Relaxed structures: Sr2In7Ge

One point defect at a time was put into Sr2In7Ge: In vacancy (site 3 of 5); Sr interstitial. The perfect cell has 30 atoms. Its lattice was held, and the atoms relaxed.

Sr2In7Ge (P-4m2), relaxed in r2SCAN:
{"group": "P-4m2", "cell": {"a": 4.959, "c": 11.659}, "sites": [["Ge", "1d", 0, 0, 0.5], ["In", "1a", 0, 0, 0], ["In", "1b", 0.5, 0.5, 0], ["In", "1c", 0.5, 0.5, 0.5], ["In", "2g", 0, 0.5, 0.137], ["In", "2g", 0, 0.5, 0.3754], ["Sr", "2g", 0, 0.5, 0.7407]]}

Sr2In7Ge (P-4m2), relaxed in PBEsol:
{"group": "P-4m2", "cell": {"a": 4.914, "c": 11.576}, "sites": [["Ge", "1d", 0, 0, 0.5], ["In", "1a", 0, 0, 0], ["In", "1b", 0.5, 0.5, 0], ["In", "1c", 0.5, 0.5, 0.5], ["In", "2g", 0, 0.5, 0.1372], ["In", "2g", 0, 0.5, 0.3752], ["Sr", "2g", 0, 0.5, 0.7412]]}

A neutral In vacancy (site 3 of 5) in Sr2In7Ge (P-4m2), 30-atom cell, relaxed in r2SCAN:
{"group": "C222", "cell": {"a": 7.014, "b": 21.041, "c": 11.659}, "sites": [["Ge", "2d", 0, 0, 0.5], ["Ge", "4h", 0, 0.3353, 0.5], ["In", "2a", 0, 0, 0], ["In", "2b", 0, 0.5, 0], ["In", "4g", 0, 0.1658, 0], ["In", "4g", 0, 0.3353, 0], ["In", "4h", 0, 0.1543, 0.5], ["In", "4k", 0.25, 0.25, 0.1383], ["In", "4k", 0.25, 0.25, 0.383], ["In", "8l", 0.1917, 0.4361, 0.6072], ["In", "8l", 0.2496, 0.4167, 0.8526], ["Sr", "4k", 0.25, 0.25, 0.7293], ["Sr", "8l", 0.2391, 0.0853, 0.2524]]}

A neutral In vacancy (site 3 of 5) in Sr2In7Ge (P-4m2), 30-atom cell, relaxed in PBEsol:
{"group": "C222", "cell": {"a": 6.949, "b": 20.848, "c": 11.576}, "sites": [["Ge", "2d", 0, 0, 0.5], ["Ge", "4h", 0, 0.3333, 0.5], ["In", "2a", 0, 0, 0], ["In", "2b", 0, 0.5, 0], ["In", "4g", 0, 0.1648, 0], ["In", "4g", 0, 0.3363, 0], ["In", "4h", 0, 0.152, 0.5], ["In", "4k", 0.25, 0.25, 0.138], ["In", "4k", 0.25, 0.25, 0.3834], ["In", "8l", 0.1769, 0.44, 0.6022], ["In", "8l", 0.2495, 0.4166, 0.8479], ["Sr", "4k", 0.25, 0.25, 0.7301], ["Sr", "8l", 0.2369, 0.0858, 0.2497]]}

A neutral Sr interstitial in Sr2In7Ge (P-4m2), 30-atom cell, relaxed in r2SCAN:
31
Lattice="4.9595 4.9595 0 -9.919 4.9595 0 0 0 11.6591" pbc="T T T"
In 0 0 0.78
In -6.965 4.692 1.386
In 2.006 5.227 1.386
In -2.48 4.959 1.668
Sr 2.48 2.48 2.556
Sr -4.959 2.48 2.931
Sr -0.888 2.308 3.226
Sr -4.071 7.611 3.226
In 1.825 4.91 4.44
In -6.785 5.009 4.44
In -2.48 4.959 4.57
Ge 0 0 5.357
In -2.691 2.37 5.915
In 2.48 2.48 5.874
In -2.269 7.549 5.915
Ge -0.256 4.81 6.206
Ge -4.703 5.109 6.206
In -0.1 2.076 7.199
In -4.859 7.843 7.199
In -4.959 2.48 7.508
Sr 2.146 4.833 8.491
Sr -7.105 5.086 8.491
Sr -2.48 4.959 8.622
In -0.127 1.695 10.008
In -4.832 8.224 10.008
In -4.959 2.48 10.24
In 2.48 2.48 11.077
In -0.178 4.598 11.331
In -4.781 5.321 11.331
In -2.47 2.632 11.572
In -2.489 7.287 11.572

A neutral Sr interstitial in Sr2In7Ge (P-4m2), 30-atom cell, relaxed in PBEsol:
31
Lattice="4.9139 4.9139 0 -9.8277 4.9139 0 0 0 11.5755" pbc="T T T"
In 0 0 0.881
In -6.865 4.598 1.409
In 1.951 5.229 1.409
In -2.457 4.914 1.632
Sr 2.457 2.457 2.478
Sr -4.914 2.457 3.048
Sr -0.857 2.354 3.203
Sr -4.056 7.474 3.203
In -6.783 4.949 4.399
In 1.869 4.879 4.399
In -2.457 4.914 4.529
Ge 0 0 5.282
In 2.457 2.457 5.8
In -2.639 2.367 5.899
In -2.275 7.461 5.899
Ge -0.234 4.789 6.156
Ge -4.68 5.039 6.156
In -0.073 2.062 7.16
In -4.841 7.765 7.16
In -4.914 2.457 7.478
Sr 2.137 4.796 8.395
Sr -7.051 5.032 8.395
Sr -2.457 4.914 8.573
In -0.125 1.575 9.938
In -4.788 8.253 9.938
In -4.914 2.457 10.209
In 2.457 2.457 10.94
In -0.123 4.502 11.198
In -4.791 5.325 11.198
In -2.408 2.608 11.464
In -2.506 7.219 11.464
